Relaxed structures from a DFT study of the etch step *WF4 + *F → WF5(g) (the W is an adatom, and takes F from the terrace) on W(110) with 3.5 F per nm² on its terrace

They can include metastable forms and reference structures, such as a clean host or a free molecule. Learned potentials proposed many of the starting structures, and made any amorphous part.

A slab (F8W65), relaxed in r2SCAN+rVV10 with the first 32 atoms held:
73
Lattice="10.9511 0 0 -3.6504 10.3248 0 0 0 22.5" pbc="T T F"
W 0.913 1.291 6
W 3.65 1.291 6
W 6.388 1.291 6
W 9.126 1.291 6
W 0 3.872 6
W 2.738 3.872 6
W 5.475 3.872 6
W 8.213 3.872 6
W -0.913 6.453 6
W 1.825 6.453 6
W 4.563 6.453 6
W 7.301 6.453 6
W -1.825 9.034 6
W 0.913 9.034 6
W 3.65 9.034 6
W 6.388 9.034 6
W 0 0 8.235
W 2.738 0 8.235
W 5.476 0 8.235
W 8.213 0 8.235
W -0.913 2.581 8.235
W 1.825 2.581 8.235
W 4.563 2.581 8.235
W 7.301 2.581 8.235
W -1.825 5.162 8.235
W 0.913 5.162 8.235
W 3.65 5.162 8.235
W 6.388 5.162 8.235
W -2.738 7.744 8.235
W 0 7.744 8.235
W 2.738 7.744 8.235
W 5.475 7.744 8.235
W -0.013 3.832 10.437
W 0.926 1.269 10.464
W 3.645 1.292 10.506
W 6.38 1.314 10.51
W 9.109 1.292 10.51
W 2.738 3.867 10.485
W 5.473 3.89 10.473
W 8.206 3.878 10.501
W -0.916 6.447 10.477
W 1.829 6.464 10.452
W 4.551 6.467 10.476
W 7.296 6.457 10.471
W -1.819 9.017 10.476
W 0.915 9.033 10.5
W 6.383 9.04 10.467
W 3.655 9.057 10.467
W 0.008 0.005 12.622
W -0.801 2.559 12.608
W 0.925 5.145 12.585
W 6.347 5.196 12.62
W 9.085 5.183 12.642
W 8.2 7.717 12.623
W 5.498 7.786 12.62
W 1.78 10.289 12.642
W 8.24 -0.001 12.668
W 1.796 2.615 12.673
W 7.189 2.606 12.741
W 4.597 2.66 12.667
W 3.662 5.244 12.709
W -0.02 7.663 12.717
W 2.747 7.816 12.658
W -0.965 10.247 12.675
F 8.956 3.461 14.087
F 3.208 2.517 14.245
F 4.072 0.083 14.265
F 7.57 1.188 14.283
W 1.627 6.181 14.757
F 2.745 7.829 14.789
F 3.372 5.291 14.972
F 0.178 7.519 14.956
F 0.754 4.982 15.872

A slab (F8W65), relaxed in r2SCAN+rVV10 with the first 32 atoms held:
73
Lattice="10.9511 0 0 -3.6504 10.3248 0 0 0 22.5" pbc="T T F"
W 0.913 1.291 6
W 3.65 1.291 6
W 6.388 1.291 6
W 9.126 1.291 6
W 0 3.872 6
W 2.738 3.872 6
W 5.475 3.872 6
W 8.213 3.872 6
W -0.913 6.453 6
W 1.825 6.453 6
W 4.563 6.453 6
W 7.301 6.453 6
W -1.825 9.034 6
W 0.913 9.034 6
W 3.65 9.034 6
W 6.388 9.034 6
W 0 0 8.235
W 2.738 0 8.235
W 5.476 0 8.235
W 8.213 0 8.235
W -0.913 2.581 8.235
W 1.825 2.581 8.235
W 4.563 2.581 8.235
W 7.301 2.581 8.235
W -1.825 5.162 8.235
W 0.913 5.162 8.235
W 3.65 5.162 8.235
W 6.388 5.162 8.235
W -2.738 7.744 8.235
W 0 7.744 8.235
W 2.738 7.744 8.235
W 5.475 7.744 8.235
W 4.573 6.491 10.428
W 0.905 1.273 10.473
W 3.643 1.297 10.506
W 6.378 1.304 10.494
W 9.122 1.291 10.506
W 0.024 3.862 10.472
W 2.738 3.862 10.454
W 5.481 3.873 10.476
W 8.215 3.862 10.475
W -0.906 6.439 10.472
W 1.825 6.458 10.487
W 7.305 6.452 10.451
W -1.827 9.028 10.479
W 0.901 9.038 10.516
W 3.626 9.046 10.476
W 6.387 9.049 10.485
W -0.922 2.625 12.649
W -1.817 5.207 12.587
W 3.643 5.196 12.597
W 6.43 5.181 12.607
W 5.448 7.694 12.576
W 8.206 7.732 12.617
W 5.509 0.046 12.661
W 1.783 2.531 12.657
W 7.313 2.644 12.693
W 4.614 2.657 12.725
W 0.918 5.112 12.695
W -0.021 7.681 12.681
W 2.742 7.705 12.673
W -0.962 10.321 12.68
W 4.488 10.296 12.653
W 7.314 10.257 12.669
F 9.553 0.1 14.238
F 4.087 0.013 14.252
F 8.72 2.566 14.301
F 1.342 7.882 14.275
F 1.807 2.501 14.782
W 2.934 4.14 14.761
F 4.378 2.788 14.942
F 1.201 5.043 14.98
F 3.811 5.326 15.883

A slab (F8W65), relaxed in r2SCAN+rVV10 with the first 32 atoms held:
73
Lattice="10.9511 0 0 -3.6504 10.3248 0 0 0 22.5" pbc="T T F"
W 0.913 1.291 6
W 3.65 1.291 6
W 6.388 1.291 6
W 9.126 1.291 6
W 0 3.872 6
W 2.738 3.872 6
W 5.475 3.872 6
W 8.213 3.872 6
W -0.913 6.453 6
W 1.825 6.453 6
W 4.563 6.453 6
W 7.301 6.453 6
W -1.825 9.034 6
W 0.913 9.034 6
W 3.65 9.034 6
W 6.388 9.034 6
W 0 0 8.235
W 2.738 0 8.235
W 5.476 0 8.235
W 8.213 0 8.235
W -0.913 2.581 8.235
W 1.825 2.581 8.235
W 4.563 2.581 8.235
W 7.301 2.581 8.235
W -1.825 5.162 8.235
W 0.913 5.162 8.235
W 3.65 5.162 8.235
W 6.388 5.162 8.235
W -2.738 7.744 8.235
W 0 7.744 8.235
W 2.738 7.744 8.235
W 5.475 7.744 8.235
W 3.623 1.263 10.438
W 0.89 1.3 10.494
W 6.385 1.286 10.49
W 9.104 1.309 10.511
W -0.006 3.864 10.485
W 2.75 3.861 10.484
W 5.486 3.876 10.47
W 8.211 3.871 10.49
W -0.902 6.448 10.477
W 1.841 6.442 10.484
W 4.577 6.443 10.482
W 7.316 6.465 10.464
W -1.816 9.022 10.48
W 0.923 9.024 10.495
W 3.646 9.033 10.463
W 6.384 9.05 10.468
W 2.669 0.047 12.621
W 4.543 2.568 12.606
W -1.747 5.156 12.631
W 0.977 5.206 12.592
W 2.79 7.713 12.622
W 5.478 7.754 12.602
W 8.153 7.792 12.61
W -3.601 10.242 12.626
W 1.877 10.3 12.637
W 1.866 2.53 12.68
W 7.27 2.629 12.741
W -0.932 2.7 12.737
W 6.434 5.214 12.657
W 0.081 7.722 12.705
W 4.501 10.321 12.657
W 3.662 5.168 12.762
F 9.714 0.774 14.072
F -1.614 6.915 14.118
F 0.137 9.424 14.142
F 0.511 2.758 14.286
W 5.344 3.607 14.772
F 6.476 5.25 14.784
F 7.096 2.708 14.985
F 3.905 4.937 15.008
F 4.533 2.355 15.88

A slab (F8W65), relaxed in r2SCAN+rVV10 with the first 32 atoms held:
73
Lattice="10.9511 0 0 -3.6504 10.3248 0 0 0 22.5" pbc="T T F"
W 0.913 1.291 6
W 3.65 1.291 6
W 6.388 1.291 6
W 9.126 1.291 6
W 0 3.872 6
W 2.738 3.872 6
W 5.475 3.872 6
W 8.213 3.872 6
W -0.913 6.453 6
W 1.825 6.453 6
W 4.563 6.453 6
W 7.301 6.453 6
W -1.825 9.034 6
W 0.913 9.034 6
W 3.65 9.034 6
W 6.388 9.034 6
W 0 0 8.235
W 2.738 0 8.235
W 5.476 0 8.235
W 8.213 0 8.235
W -0.913 2.581 8.235
W 1.825 2.581 8.235
W 4.563 2.581 8.235
W 7.301 2.581 8.235
W -1.825 5.162 8.235
W 0.913 5.162 8.235
W 3.65 5.162 8.235
W 6.388 5.162 8.235
W -2.738 7.744 8.235
W 0 7.744 8.235
W 2.738 7.744 8.235
W 5.475 7.744 8.235
W 3.618 1.268 10.434
W 0.9 1.296 10.502
W 6.381 1.291 10.487
W 9.107 1.31 10.509
W -0.007 3.866 10.49
W 2.745 3.864 10.487
W 5.482 3.879 10.468
W 8.211 3.869 10.487
W -0.904 6.448 10.483
W 1.836 6.444 10.484
W 4.574 6.444 10.478
W 7.313 6.463 10.463
W -1.815 9.021 10.49
W 0.916 9.026 10.494
W 3.645 9.032 10.456
W 6.384 9.051 10.461
W 5.539 0.013 12.602
W 4.539 2.565 12.608
W -1.757 5.154 12.638
W 0.967 5.221 12.595
W 6.417 5.211 12.65
W 2.763 7.746 12.617
W 5.463 7.759 12.595
W 8.126 7.773 12.598
W -3.608 10.236 12.628
W 4.525 10.323 12.65
W 2.678 0.038 12.666
W 1.865 2.523 12.685
W 7.266 2.638 12.742
W -0.935 2.696 12.737
W 0.099 7.782 12.734
W 3.655 5.178 12.76
F 9.722 0.792 14.078
F -1.722 6.811 14.106
F 0.517 2.775 14.284
F -0.302 9.153 14.279
W 5.338 3.621 14.769
F 6.481 5.258 14.776
F 7.092 2.718 14.981
F 3.896 4.948 15.006
F 4.526 2.379 15.884

A slab (F8W65), relaxed in r2SCAN+rVV10 with the first 32 atoms held:
73
Lattice="10.9511 0 0 -3.6504 10.3248 0 0 0 22.5" pbc="T T F"
W 0.913 1.291 6
W 3.65 1.291 6
W 6.388 1.291 6
W 9.126 1.291 6
W 0 3.872 6
W 2.738 3.872 6
W 5.475 3.872 6
W 8.213 3.872 6
W -0.913 6.453 6
W 1.825 6.453 6
W 4.563 6.453 6
W 7.301 6.453 6
W -1.825 9.034 6
W 0.913 9.034 6
W 3.65 9.034 6
W 6.388 9.034 6
W 0 0 8.235
W 2.738 0 8.235
W 5.476 0 8.235
W 8.213 0 8.235
W -0.913 2.581 8.235
W 1.825 2.581 8.235
W 4.563 2.581 8.235
W 7.301 2.581 8.235
W -1.825 5.162 8.235
W 0.913 5.162 8.235
W 3.65 5.162 8.235
W 6.388 5.162 8.235
W -2.738 7.744 8.235
W 0 7.744 8.235
W 2.738 7.744 8.235
W 5.475 7.744 8.235
W 3.626 1.262 10.436
W 0.89 1.302 10.496
W 6.386 1.286 10.487
W 9.107 1.307 10.511
W -0.016 3.871 10.491
W 2.743 3.861 10.484
W 5.48 3.874 10.464
W 8.208 3.87 10.49
W 1.84 6.439 10.476
W 4.574 6.444 10.475
W -0.91 6.452 10.479
W 7.319 6.463 10.469
W -1.822 9.03 10.474
W 0.92 9.027 10.493
W 3.648 9.036 10.465
W 6.395 9.046 10.476
W 2.674 0.05 12.623
W 4.535 2.571 12.604
W 0.936 5.248 12.596
W 6.402 5.195 12.635
W 2.814 7.714 12.622
W 0.091 7.761 12.644
W 5.471 7.753 12.6
W 8.163 7.761 12.648
W -3.59 10.231 12.635
W 1.885 10.314 12.649
W 8.154 0.004 12.659
W 1.861 2.535 12.668
W 7.268 2.624 12.734
W -0.949 2.699 12.73
W -1.764 5.182 12.67
W 3.645 5.169 12.746
F 9.727 0.778 14.073
F 0.229 9.489 14.116
F 0.512 2.805 14.269
F -2.106 6.569 14.262
W 5.323 3.602 14.771
F 6.444 5.249 14.758
F 7.076 2.71 14.984
F 3.88 4.926 15.001
F 4.513 2.353 15.88

A slab (F3W64), relaxed in r2SCAN+rVV10 with the first 32 atoms held:
67
Lattice="10.9511 0 0 -3.6504 10.3248 0 0 0 22.5" pbc="T T F"
W 0.913 1.291 6
W 3.65 1.291 6
W 6.388 1.291 6
W 9.126 1.291 6
W 0 3.872 6
W 2.738 3.872 6
W 5.475 3.872 6
W 8.213 3.872 6
W -0.913 6.453 6
W 1.825 6.453 6
W 4.563 6.453 6
W 7.301 6.453 6
W -1.825 9.034 6
W 0.913 9.034 6
W 3.65 9.034 6
W 6.388 9.034 6
W 0 0 8.235
W 2.738 0 8.235
W 5.476 0 8.235
W 8.213 0 8.235
W -0.913 2.581 8.235
W 1.825 2.581 8.235
W 4.563 2.581 8.235
W 7.301 2.581 8.235
W -1.825 5.162 8.235
W 0.913 5.162 8.235
W 3.65 5.162 8.235
W 6.388 5.162 8.235
W -2.738 7.744 8.235
W 0 7.744 8.235
W 2.738 7.744 8.235
W 5.475 7.744 8.235
W 0.9 1.299 10.51
W 3.643 1.298 10.478
W 6.387 1.29 10.481
W 9.124 1.291 10.506
W -0.014 3.869 10.498
W 2.74 3.866 10.48
W 5.475 3.868 10.476
W 8.218 3.863 10.474
W -0.926 6.456 10.478
W 1.825 6.451 10.467
W 4.561 6.459 10.465
W 7.31 6.454 10.482
W -1.824 9.038 10.459
W 0.911 9.039 10.477
W 3.643 9.04 10.476
W 6.396 9.033 10.482
W 2.718 0.013 12.629
W 5.49 0.021 12.64
W 4.529 2.577 12.648
W 7.275 2.61 12.627
W 6.338 5.13 12.604
W 0.932 5.245 12.598
W 3.637 5.171 12.63
W 5.459 7.7 12.611
W 0.042 7.794 12.601
W 2.754 7.751 12.634
W -3.602 10.217 12.629
W 1.858 2.565 12.702
W -0.938 2.703 12.737
W -1.788 5.162 12.69
W 8.169 7.749 12.685
W 4.518 10.322 12.664
F 9.728 0.706 14.093
F 0.49 2.693 14.3
F -2.249 6.466 14.294

A slab (F8W65), relaxed in r2SCAN+rVV10 with the first 32 atoms held:
73
Lattice="10.9511 0 0 -3.6504 10.3248 0 0 0 22.5" pbc="T T F"
W 0.913 1.291 6
W 3.65 1.291 6
W 6.388 1.291 6
W 9.126 1.291 6
W 0 3.872 6
W 2.738 3.872 6
W 5.475 3.872 6
W 8.213 3.872 6
W -0.913 6.453 6
W 1.825 6.453 6
W 4.563 6.453 6
W 7.301 6.453 6
W -1.825 9.034 6
W 0.913 9.034 6
W 3.65 9.034 6
W 6.388 9.034 6
W 0 0 8.235
W 2.738 0 8.235
W 5.476 0 8.235
W 8.213 0 8.235
W -0.913 2.581 8.235
W 1.825 2.581 8.235
W 4.563 2.581 8.235
W 7.301 2.581 8.235
W -1.825 5.162 8.235
W 0.913 5.162 8.235
W 3.65 5.162 8.235
W 6.388 5.162 8.235
W -2.738 7.744 8.235
W 0 7.744 8.235
W 2.738 7.744 8.235
W 5.475 7.744 8.235
W 7.319 6.46 10.446
W 0.894 1.258 10.453
W 3.628 1.295 10.474
W 6.372 1.3 10.487
W 9.094 1.293 10.494
W 0.009 3.855 10.475
W 2.732 3.875 10.465
W 5.464 3.882 10.503
W 8.195 3.877 10.476
W -0.888 6.441 10.481
W 1.84 6.452 10.487
W 4.592 6.476 10.46
W -1.825 9.027 10.466
W 0.911 9.032 10.472
W 3.641 9.049 10.497
W 6.377 9.045 10.511
W 5.441 0.042 12.622
W 9.989 2.646 12.586
W -1.769 5.197 12.594
W 3.69 5.23 12.649
W 0.025 7.749 12.629
W 5.547 7.665 12.596
W 8.207 7.743 12.621
W 2.696 7.811 12.64
W -0.928 10.271 12.614
W 8.169 0.119 12.749
W 1.747 2.509 12.664
W 4.448 2.561 12.727
W 7.31 2.581 12.688
W 0.967 5.139 12.748
W 6.415 5.196 12.671
W -3.628 10.283 12.654
F 4.282 8.473 14.074
F 9.64 0.182 14.273
F 6.769 3.893 14.274
W 2.753 3.877 14.708
F 3.872 5.511 14.831
F 1.557 2.312 14.869
F 4.363 2.711 14.887
F 1.146 5.042 14.909
F 2.791 3.888 16.618

A slab (F8W65), relaxed in r2SCAN+rVV10 with the first 32 atoms held:
73
Lattice="10.9511 0 0 -3.6504 10.3248 0 0 0 22.5" pbc="T T F"
W 0.913 1.291 6
W 3.65 1.291 6
W 6.388 1.291 6
W 9.126 1.291 6
W 0 3.872 6
W 2.738 3.872 6
W 5.475 3.872 6
W 8.213 3.872 6
W -0.913 6.453 6
W 1.825 6.453 6
W 4.563 6.453 6
W 7.301 6.453 6
W -1.825 9.034 6
W 0.913 9.034 6
W 3.65 9.034 6
W 6.388 9.034 6
W 0 0 8.235
W 2.738 0 8.235
W 5.476 0 8.235
W 8.213 0 8.235
W -0.913 2.581 8.235
W 1.825 2.581 8.235
W 4.563 2.581 8.235
W 7.301 2.581 8.235
W -1.825 5.162 8.235
W 0.913 5.162 8.235
W 3.65 5.162 8.235
W 6.388 5.162 8.235
W -2.738 7.744 8.235
W 0 7.744 8.235
W 2.738 7.744 8.235
W 5.475 7.744 8.235
W 0.902 1.25 10.463
W 3.64 1.297 10.51
W 6.373 1.3 10.487
W 9.11 1.288 10.492
W 0.011 3.852 10.491
W 2.732 3.873 10.466
W 5.463 3.892 10.468
W 8.212 3.873 10.458
W -0.89 6.438 10.481
W 1.836 6.453 10.474
W 4.581 6.486 10.452
W 7.318 6.451 10.45
W -1.833 9.022 10.461
W 0.902 9.046 10.488
W 6.377 9.041 10.507
W 3.628 9.062 10.497
W 7.288 2.599 12.615
W 9.987 2.626 12.601
W -1.825 5.161 12.624
W 3.69 5.246 12.646
W 6.436 5.175 12.599
W 0.01 7.686 12.6
W 5.526 7.688 12.592
W 8.198 7.73 12.62
W 2.674 7.802 12.628
W 5.458 0.035 12.695
W 8.153 0.098 12.738
W 1.757 2.514 12.669
W 4.547 2.7 12.73
W 0.962 5.131 12.748
W -3.607 10.266 12.651
W -0.958 10.28 12.681
F 4.266 8.48 14.083
F 9.647 0.238 14.246
F 4.051 0.092 14.282
W 2.755 3.887 14.708
F 3.82 5.553 14.835
F 1.627 2.269 14.865
F 4.382 2.74 14.885
F 1.13 5.022 14.912
F 2.79 3.889 16.619

A slab (F8W65), relaxed in r2SCAN+rVV10 with the first 32 atoms held:
73
Lattice="10.9511 0 0 -3.6504 10.3248 0 0 0 22.5" pbc="T T F"
W 0.913 1.291 6
W 3.65 1.291 6
W 6.388 1.291 6
W 9.126 1.291 6
W 0 3.872 6
W 2.738 3.872 6
W 5.475 3.872 6
W 8.213 3.872 6
W -0.913 6.453 6
W 1.825 6.453 6
W 4.563 6.453 6
W 7.301 6.453 6
W -1.825 9.034 6
W 0.913 9.034 6
W 3.65 9.034 6
W 6.388 9.034 6
W 0 0 8.235
W 2.738 0 8.235
W 5.476 0 8.235
W 8.213 0 8.235
W -0.913 2.581 8.235
W 1.825 2.581 8.235
W 4.563 2.581 8.235
W 7.301 2.581 8.235
W -1.825 5.162 8.235
W 0.913 5.162 8.235
W 3.65 5.162 8.235
W 6.388 5.162 8.235
W -2.738 7.744 8.235
W 0 7.744 8.235
W 2.738 7.744 8.235
W 5.475 7.744 8.235
W 0.896 1.291 10.442
W 3.634 1.263 10.453
W 6.377 1.292 10.486
W 9.105 1.303 10.479
W 0.002 3.881 10.477
W 2.744 3.867 10.48
W 5.472 3.873 10.475
W 8.193 3.884 10.482
W -0.887 6.448 10.514
W 1.852 6.436 10.488
W 4.586 6.44 10.482
W 7.328 6.475 10.46
W -1.819 9.027 10.5
W 0.931 9.024 10.486
W 3.658 9.034 10.47
W 6.389 9.039 10.465
W 2.676 0.067 12.593
W 4.512 2.507 12.648
W 10.02 2.52 12.593
W 1.766 2.558 12.599
W -1.794 5.113 12.641
W 2.779 7.699 12.62
W 5.496 7.787 12.618
W -3.629 10.312 12.628
W 1.878 10.258 12.633
W 4.541 10.323 12.628
W 7.247 2.599 12.736
W 0.943 5.129 12.701
W 6.465 5.237 12.672
W 0.075 7.732 12.693
W -2.749 7.796 12.653
W 3.668 5.131 12.765
F 0.293 9.648 14.105
F -1.371 7.525 14.224
F -0.467 5.083 14.291
W 5.475 3.853 14.714
F 4.366 2.216 14.835
F 7.091 2.7 14.897
F 3.855 4.988 14.927
F 6.647 5.437 14.868
F 5.469 3.839 16.626
